Relaxed structures from a DFT study of interstitial F at the Lomer edge dislocation in Si (Fd-3m)

They can include metastable forms and reference structures, such as a clean host or a free molecule. Learned potentials proposed many of the starting structures, and made any amorphous part.

The defect in the dipole's cell (FSi560, charge +1), relaxed in r2SCAN:
561
Lattice="19.118 -19.3038 -1.9265 19.1181 19.3038 1.9234 0 0 15.3992" pbc="T T T"
Si 29.371 -4.634 -0.054
Si 19.204 -17.248 -0.002
Si 21.22 -15.866 -0.002
Si 17.394 -15.841 -0.002
Si 15.892 -11.684 -0.001
Si 19.628 -11.741 -0.002
Si 23.47 -11.733 -0.003
Si 12.126 -11.557 -0.001
Si 25.451 -10.37 -0.004
Si 10.195 -10.292 -0.001
Si 14.05 -10.295 -0.001
Si 17.782 -10.322 -0.002
Si 21.552 -10.347 -0.003
Si 8.277 -6.474 -0.001
Si 12.116 -6.474 -0.001
Si 15.825 -6.313 -0.002
Si 19.526 -6.197 -0.002
Si 23.391 -6.173 -0.004
Si 31.332 -6.077 -0.017
Si 27.358 -6.042 0.006
Si 10.197 -5.239 -0.001
Si 6.496 -5.024 -0.001
Si 13.898 -5.024 -0.001
Si 17.574 -4.816 -0.003
Si 21.388 -4.806 -0.004
Si 25.284 -4.744 -0.021
Si 33.375 -4.749 -0.012
Si 9.004 -1.246 -0.001
Si 11.384 -1.246 -0.001
Si 5.417 -0.765 -0.001
Si 14.966 -0.765 -0.002
Si 1.551 -0.709 -0.002
Si 18.827 -0.707 -0.004
Si 22.68 -0.656 -0.015
Si 35.921 -0.665 -0.007
Si 31.985 -0.543 -0.017
Si 18.861 -18.59 1.925
Si 17.581 -14.486 1.923
Si 21.397 -14.496 1.923
Si 19.533 -13.108 1.923
Si 23.398 -13.135 1.922
Si 15.824 -12.998 1.923
Si 10.196 -9.013 1.924
Si 14.05 -9.012 1.924
Si 17.781 -8.987 1.923
Si 21.55 -8.957 1.922
Si 25.449 -8.937 1.922
Si 29.321 -8.934 1.922
Si 8.265 -7.747 1.925
Si 12.127 -7.748 1.924
Si 15.893 -7.624 1.924
Si 19.625 -7.564 1.923
Si 23.47 -7.572 1.922
Si 27.382 -7.494 1.922
Si 10.195 -3.994 1.924
Si 6.59 -3.724 1.924
Si 13.801 -3.725 1.924
Si 17.372 -3.463 1.923
Si 21.174 -3.44 1.923
Si 25.044 -3.387 1.923
Si 29.737 -3.355 1.922
Si 33.572 -3.372 1.922
Si 8.508 -2.478 1.924
Si 11.882 -2.478 1.925
F 28.325 -2.207 1.925
Si 4.998 -2.098 1.925
Si 15.391 -2.097 1.923
Si 19.171 -2.047 1.923
Si 22.985 -1.994 1.923
Si 35.629 -2.02 1.922
Si 31.727 -1.907 1.922
Si 26.552 -1.622 1.924
Si 7.941 1.895 1.924
Si 12.444 1.896 1.924
Si 3.942 2.022 1.924
Si 16.439 2.024 1.924
Si 20.291 2.063 1.923
Si 24.066 2.138 1.923
Si 34.525 2.102 1.922
Si 27.608 2.498 1.922
Si 30.99 2.468 1.923
Si 10.192 3.111 1.924
Si 6.047 3.344 1.924
Si 14.336 3.345 1.924
Si 18.277 3.443 1.924
Si 22.086 3.487 1.924
Si 25.686 3.739 1.923
Si 32.916 3.714 1.922
Si 29.311 3.996 1.923
Si 8.259 7.483 1.924
Si 12.133 7.481 1.923
Si 16.04 7.568 1.923
Si 19.876 7.57 1.924
Si 23.612 7.628 1.923
Si 27.381 7.748 1.923
Si 10.197 8.924 1.922
Si 14.062 8.929 1.921
Si 17.954 8.96 1.923
Si 21.723 8.988 1.923
Si 25.458 9.011 1.923
Si 23.688 12.992 1.922
Si 16.138 13.125 1.919
Si 19.99 13.106 1.922
Si 18.131 14.496 1.922
Si 21.939 14.488 1.923
Si 19.205 -17.248 3.849
Si 21.221 -15.865 3.848
Si 17.395 -15.841 3.848
Si 15.892 -11.685 3.848
Si 19.628 -11.741 3.848
Si 23.47 -11.733 3.847
Si 12.127 -11.558 3.849
Si 25.451 -10.37 3.848
Si 10.196 -10.292 3.849
Si 14.05 -10.295 3.849
Si 17.782 -10.323 3.848
Si 21.552 -10.347 3.848
Si 8.278 -6.473 3.85
Si 12.117 -6.474 3.849
Si 15.825 -6.313 3.849
Si 19.526 -6.197 3.848
Si 23.391 -6.173 3.849
Si 27.359 -6.041 3.839
Si 10.197 -5.238 3.849
Si 6.496 -5.024 3.85
Si 13.898 -5.024 3.849
Si 17.575 -4.816 3.848
Si 21.388 -4.805 3.85
Si 9.004 -1.246 3.849
Si 11.384 -1.246 3.85
Si 14.966 -0.765 3.849
Si 7.55 0.545 3.849
Si 12.835 0.546 3.849
Si 16.769 0.672 3.849
Si 34.113 0.769 3.848
Si 30.494 1.224 3.842
Si 28.105 1.259 3.838
Si 10.194 4.572 3.849
Si 6.171 4.741 3.849
Si 14.215 4.741 3.85
Si 18.105 4.811 3.85
Si 33.013 5.018 3.846
Si 29.312 5.24 3.848
Si 8.233 6.035 3.849
Si 12.154 6.035 3.849
Si 16.106 6.168 3.849
Si 23.674 6.318 3.85
Si 27.391 6.475 3.848
Si 31.234 6.472 3.847
Si 17.964 10.347 3.849
Si 21.728 10.321 3.849
Si 25.46 10.294 3.848
Si 14.074 10.359 3.849
Si 16.049 11.732 3.849
Si 19.886 11.742 3.849
Si 23.618 11.682 3.848
Si 12.148 11.802 3.849
Si 22.136 15.842 3.848
Si 18.333 15.861 3.849
Si 20.334 17.252 3.848
Si 31.333 -6.078 3.863
Si 25.284 -4.744 3.865
Si 33.375 -4.749 3.856
Si 29.373 -4.634 3.898
Si 5.417 -0.765 3.85
Si 1.551 -0.708 3.851
Si 18.827 -0.707 3.851
Si 22.68 -0.655 3.862
Si 35.921 -0.665 3.85
Si 31.985 -0.543 3.861
Si 26.533 -0.432 3.937
Si 3.611 0.669 3.85
Si 20.626 0.722 3.851
Si 24.432 0.838 3.879
Si 21.913 4.835 3.853
Si 25.602 5.033 3.852
Si 19.964 6.207 3.85
Si 18.856 -18.592 5.774
Si 17.581 -14.486 5.773
Si 21.397 -14.495 5.773
Si 19.533 -13.108 5.773
Si 23.398 -13.135 5.773
Si 15.824 -12.998 5.772
Si 10.197 -9.013 5.774
Si 14.05 -9.012 5.774
Si 17.781 -8.987 5.773
Si 21.549 -8.957 5.773
Si 25.45 -8.932 5.771
Si 29.317 -8.928 5.773
Si 8.266 -7.747 5.775
Si 12.128 -7.748 5.774
Si 15.893 -7.625 5.774
Si 19.625 -7.564 5.773
Si 23.467 -7.572 5.775
Si 27.38 -7.481 5.774
Si 10.195 -3.993 5.774
Si 6.587 -3.723 5.775
Si 13.804 -3.724 5.774
Si 17.382 -3.461 5.773
Si 21.202 -3.437 5.775
Si 25.142 -3.337 5.779
Si 33.481 -3.344 5.776
Si 29.325 -3.092 5.769
Si 8.507 -2.478 5.774
Si 11.883 -2.478 5.775
Si 4.992 -2.098 5.775
Si 15.396 -2.097 5.774
Si 19.187 -2.05 5.774
Si 23.036 -2.015 5.777
Si 35.583 -2.019 5.774
Si 27.029 -1.889 5.772
Si 31.587 -1.896 5.777
Si 7.941 1.895 5.774
Si 12.444 1.895 5.774
Si 3.943 2.022 5.775
Si 16.44 2.024 5.775
Si 20.292 2.063 5.778
Si 24.062 2.144 5.807
Si 34.526 2.101 5.774
Si 27.618 2.484 5.774
Si 30.996 2.466 5.767
Si 10.192 3.111 5.774
Si 6.047 3.344 5.774
Si 14.336 3.344 5.775
Si 18.277 3.442 5.776
Si 22.084 3.49 5.785
Si 25.695 3.731 5.775
Si 32.919 3.715 5.769
Si 29.314 3.991 5.77
Si 8.259 7.483 5.774
Si 12.133 7.481 5.775
Si 16.04 7.568 5.775
Si 19.877 7.57 5.776
Si 23.612 7.628 5.775
Si 27.382 7.748 5.773
Si 10.197 8.924 5.776
Si 14.062 8.929 5.777
Si 17.955 8.96 5.776
Si 21.723 8.988 5.775
Si 25.458 9.011 5.774
Si 23.688 12.992 5.774
Si 16.138 13.126 5.779
Si 19.99 13.106 5.775
Si 18.131 14.497 5.776
Si 21.939 14.488 5.774
Si 19.203 -17.248 7.698
Si 21.22 -15.866 7.698
Si 17.394 -15.842 7.698
Si 15.891 -11.686 7.698
Si 19.628 -11.741 7.698
Si 23.471 -11.732 7.697
Si 12.127 -11.56 7.699
Si 25.451 -10.367 7.698
Si 10.197 -10.292 7.699
Si 14.05 -10.296 7.698
Si 17.781 -10.324 7.698
Si 21.551 -10.347 7.698
Si 8.276 -6.473 7.699
Si 12.115 -6.473 7.699
Si 15.824 -6.312 7.699
Si 19.525 -6.197 7.698
Si 23.391 -6.167 7.698
Si 27.349 -6.029 7.696
Si 31.28 -6.031 7.697
Si 10.195 -5.238 7.699
Si 6.494 -5.023 7.699
Si 13.897 -5.024 7.699
Si 17.574 -4.817 7.698
Si 21.388 -4.808 7.699
Si 25.282 -4.739 7.7
Si 33.345 -4.741 7.7
Si 29.311 -4.566 7.695
Si 9.004 -1.245 7.699
Si 11.385 -1.246 7.7
Si 5.415 -0.765 7.7
Si 14.971 -0.765 7.699
Si 1.546 -0.709 7.7
Si 18.839 -0.708 7.699
Si 22.709 -0.661 7.701
Si 35.911 -0.665 7.698
Si 26.654 -0.535 7.701
Si 31.968 -0.541 7.701
Si 7.548 0.545 7.699
Si 12.838 0.545 7.699
Si 3.609 0.669 7.7
Si 16.776 0.67 7.699
Si 20.645 0.715 7.699
Si 24.513 0.775 7.701
Si 34.103 0.767 7.697
Si 28.119 1.246 7.696
Si 30.501 1.24 7.697
Si 10.193 4.572 7.699
Si 6.172 4.741 7.699
Si 14.215 4.741 7.7
Si 18.106 4.812 7.701
Si 21.913 4.836 7.709
Si 25.608 5.03 7.7
Si 33.014 5.017 7.695
Si 29.313 5.235 7.697
Si 8.233 6.036 7.7
Si 12.154 6.035 7.7
Si 16.106 6.169 7.701
Si 19.964 6.208 7.704
Si 23.678 6.315 7.699
Si 27.394 6.473 7.698
Si 31.234 6.47 7.697
Si 17.963 10.348 7.701
Si 21.729 10.321 7.7
Si 25.461 10.294 7.699
Si 14.074 10.357 7.706
Si 16.048 11.73 7.704
Si 19.885 11.742 7.701
Si 23.618 11.681 7.699
Si 12.15 11.799 7.717
Si 22.125 15.844 7.699
Si 18.303 15.868 7.7
Si 20.318 17.252 7.699
Si 18.856 -18.592 9.622
Si 17.581 -14.486 9.622
Si 21.398 -14.495 9.622
Si 19.533 -13.108 9.622
Si 23.399 -13.134 9.622
Si 15.824 -12.998 9.625
Si 10.196 -9.012 9.624
Si 14.049 -9.012 9.623
Si 17.78 -8.988 9.623
Si 21.549 -8.956 9.622
Si 25.449 -8.931 9.622
Si 29.313 -8.923 9.622
Si 8.265 -7.747 9.624
Si 12.127 -7.748 9.624
Si 15.892 -7.625 9.623
Si 19.624 -7.565 9.622
Si 23.466 -7.57 9.622
Si 27.376 -7.479 9.622
Si 10.195 -3.993 9.624
Si 6.586 -3.723 9.624
Si 13.804 -3.724 9.623
Si 17.384 -3.461 9.622
Si 21.208 -3.435 9.622
Si 25.155 -3.337 9.622
Si 33.47 -3.341 9.622
Si 29.314 -3.101 9.622
Si 8.507 -2.478 9.624
Si 11.883 -2.479 9.624
Si 4.99 -2.098 9.624
Si 15.398 -2.098 9.623
Si 19.191 -2.052 9.623
Si 23.047 -2.018 9.623
Si 35.576 -2.02 9.622
Si 27.05 -1.892 9.623
Si 31.574 -1.895 9.622
Si 7.941 1.895 9.624
Si 12.446 1.895 9.624
Si 3.942 2.022 9.624
Si 16.444 2.023 9.623
Si 20.299 2.059 9.623
Si 24.096 2.109 9.623
Si 34.524 2.101 9.621
Si 27.619 2.479 9.622
Si 31 2.474 9.622
Si 10.193 3.111 9.624
Si 6.047 3.343 9.624
Si 14.339 3.343 9.624
Si 18.283 3.439 9.623
Si 22.106 3.468 9.623
Si 25.699 3.725 9.623
Si 32.923 3.719 9.622
Si 29.312 3.99 9.622
Si 8.258 7.484 9.624
Si 12.131 7.484 9.624
Si 16.039 7.569 9.627
Si 19.873 7.574 9.624
Si 23.615 7.627 9.623
Si 27.384 7.748 9.623
Si 10.195 8.928 9.626
Si 14.061 8.929 9.63
Si 17.952 8.962 9.626
Si 21.725 8.987 9.624
Si 25.46 9.011 9.623
Si 23.685 12.994 9.623
Si 16.118 13.137 9.625
Si 19.982 13.11 9.624
Si 18.118 14.498 9.624
Si 21.933 14.488 9.623
Si 19.205 -17.248 11.546
Si 21.221 -15.865 11.547
Si 17.395 -15.841 11.547
Si 15.892 -11.685 11.549
Si 19.628 -11.741 11.547
Si 23.47 -11.732 11.547
Si 12.127 -11.558 11.548
Si 25.451 -10.367 11.546
Si 10.196 -10.292 11.548
Si 14.05 -10.296 11.548
Si 17.782 -10.323 11.548
Si 21.551 -10.347 11.546
Si 8.276 -6.473 11.549
Si 12.115 -6.473 11.548
Si 15.824 -6.312 11.548
Si 19.526 -6.197 11.546
Si 23.391 -6.167 11.546
Si 27.349 -6.029 11.548
Si 31.28 -6.031 11.547
Si 10.196 -5.238 11.549
Si 6.494 -5.023 11.549
Si 13.898 -5.024 11.548
Si 17.575 -4.817 11.547
Si 21.388 -4.807 11.546
Si 25.282 -4.74 11.544
Si 33.345 -4.741 11.545
Si 29.311 -4.566 11.548
Si 9.004 -1.245 11.548
Si 11.385 -1.246 11.549
Si 5.415 -0.765 11.549
Si 14.971 -0.765 11.548
Si 1.546 -0.709 11.549
Si 18.839 -0.708 11.547
Si 22.709 -0.661 11.544
Si 35.911 -0.665 11.545
Si 26.654 -0.535 11.545
Si 31.968 -0.541 11.543
Si 7.548 0.545 11.549
Si 12.838 0.545 11.548
Si 3.609 0.669 11.549
Si 16.776 0.67 11.548
Si 20.645 0.715 11.546
Si 24.513 0.775 11.545
Si 34.103 0.767 11.545
Si 28.119 1.246 11.548
Si 30.501 1.241 11.548
Si 10.193 4.572 11.548
Si 6.171 4.741 11.548
Si 14.215 4.741 11.548
Si 18.107 4.81 11.547
Si 21.914 4.835 11.538
Si 25.608 5.029 11.545
Si 33.014 5.017 11.549
Si 29.314 5.235 11.547
Si 8.232 6.036 11.548
Si 12.153 6.036 11.548
Si 16.108 6.165 11.548
Si 19.965 6.206 11.544
Si 23.679 6.314 11.547
Si 27.394 6.473 11.547
Si 31.234 6.47 11.547
Si 21.726 10.323 11.547
Si 25.46 10.295 11.547
Si 14.06 10.372 11.549
Si 17.957 10.351 11.549
Si 16.04 11.736 11.549
Si 19.882 11.743 11.548
Si 23.616 11.682 11.547
Si 12.131 11.824 11.549
Si 22.123 15.844 11.548
Si 18.298 15.869 11.548
Si 20.314 17.252 11.548
Si 24.063 2.144 13.439
Si 18.861 -18.591 13.472
Si 17.581 -14.486 13.472
Si 21.397 -14.496 13.472
Si 19.533 -13.108 13.472
Si 23.398 -13.135 13.471
Si 15.824 -12.998 13.474
Si 10.196 -9.013 13.473
Si 14.05 -9.012 13.473
Si 17.781 -8.987 13.473
Si 21.549 -8.957 13.471
Si 25.45 -8.932 13.473
Si 29.317 -8.928 13.471
Si 8.265 -7.748 13.473
Si 12.127 -7.748 13.473
Si 15.893 -7.625 13.472
Si 19.625 -7.564 13.472
Si 23.467 -7.572 13.469
Si 27.38 -7.481 13.469
Si 10.195 -3.993 13.474
Si 6.587 -3.723 13.474
Si 13.804 -3.724 13.473
Si 17.382 -3.461 13.471
Si 21.202 -3.437 13.47
Si 25.142 -3.337 13.464
Si 33.481 -3.344 13.468
Si 29.325 -3.092 13.475
Si 8.507 -2.478 13.473
Si 11.883 -2.478 13.474
Si 4.992 -2.098 13.474
Si 15.396 -2.097 13.473
Si 19.187 -2.051 13.472
Si 23.036 -2.015 13.468
Si 35.583 -2.019 13.469
Si 27.029 -1.889 13.473
Si 31.587 -1.896 13.466
Si 7.941 1.895 13.473
Si 12.444 1.895 13.473
Si 3.943 2.022 13.473
Si 16.44 2.024 13.472
Si 20.292 2.062 13.468
Si 34.526 2.102 13.468
Si 27.619 2.484 13.471
Si 30.996 2.466 13.479
Si 10.192 3.111 13.473
Si 6.047 3.344 13.473
Si 14.336 3.343 13.473
Si 18.278 3.441 13.472
Si 22.084 3.49 13.462
Si 25.696 3.73 13.47
Si 32.919 3.715 13.475
Si 29.314 3.991 13.474
Si 8.258 7.484 13.473
Si 12.131 7.484 13.473
Si 16.04 7.568 13.47
Si 19.876 7.569 13.47
Si 23.612 7.628 13.47
Si 27.382 7.748 13.472
Si 10.195 8.927 13.472
Si 14.061 8.929 13.467
Si 17.955 8.959 13.471
Si 21.723 8.987 13.471
Si 25.458 9.011 13.472
Si 23.685 12.994 13.472
Si 16.118 13.137 13.472
Si 19.982 13.109 13.473
Si 18.119 14.498 13.472
Si 21.933 14.488 13.473
Si 26.533 -0.433 15.31
Si 7.549 0.545 15.398
Si 12.835 0.546 15.398
Si 3.611 0.669 15.398
Si 16.769 0.672 15.397
Si 20.627 0.721 15.395
Si 24.433 0.837 15.367
Si 34.114 0.769 15.394
Si 30.495 1.224 15.403
Si 28.106 1.258 15.406
Si 10.193 4.572 15.398
Si 6.171 4.741 15.398
Si 14.215 4.741 15.398
Si 18.105 4.811 15.397
Si 21.913 4.835 15.394
Si 25.602 5.033 15.394
Si 33.013 5.018 15.398
Si 29.312 5.24 15.396
Si 8.233 6.036 15.398
Si 12.154 6.035 15.397
Si 16.105 6.169 15.397
Si 19.964 6.207 15.397
Si 23.674 6.318 15.396
Si 27.391 6.474 15.397
Si 31.234 6.472 15.396
Si 17.964 10.346 15.395
Si 21.728 10.321 15.396
Si 25.46 10.294 15.397
Si 14.074 10.357 15.392
Si 16.048 11.729 15.393
Si 19.885 11.741 15.396
Si 23.617 11.681 15.397
Si 12.15 11.8 15.381
Si 22.125 15.844 15.397
Si 18.303 15.868 15.397
Si 20.318 17.252 15.397
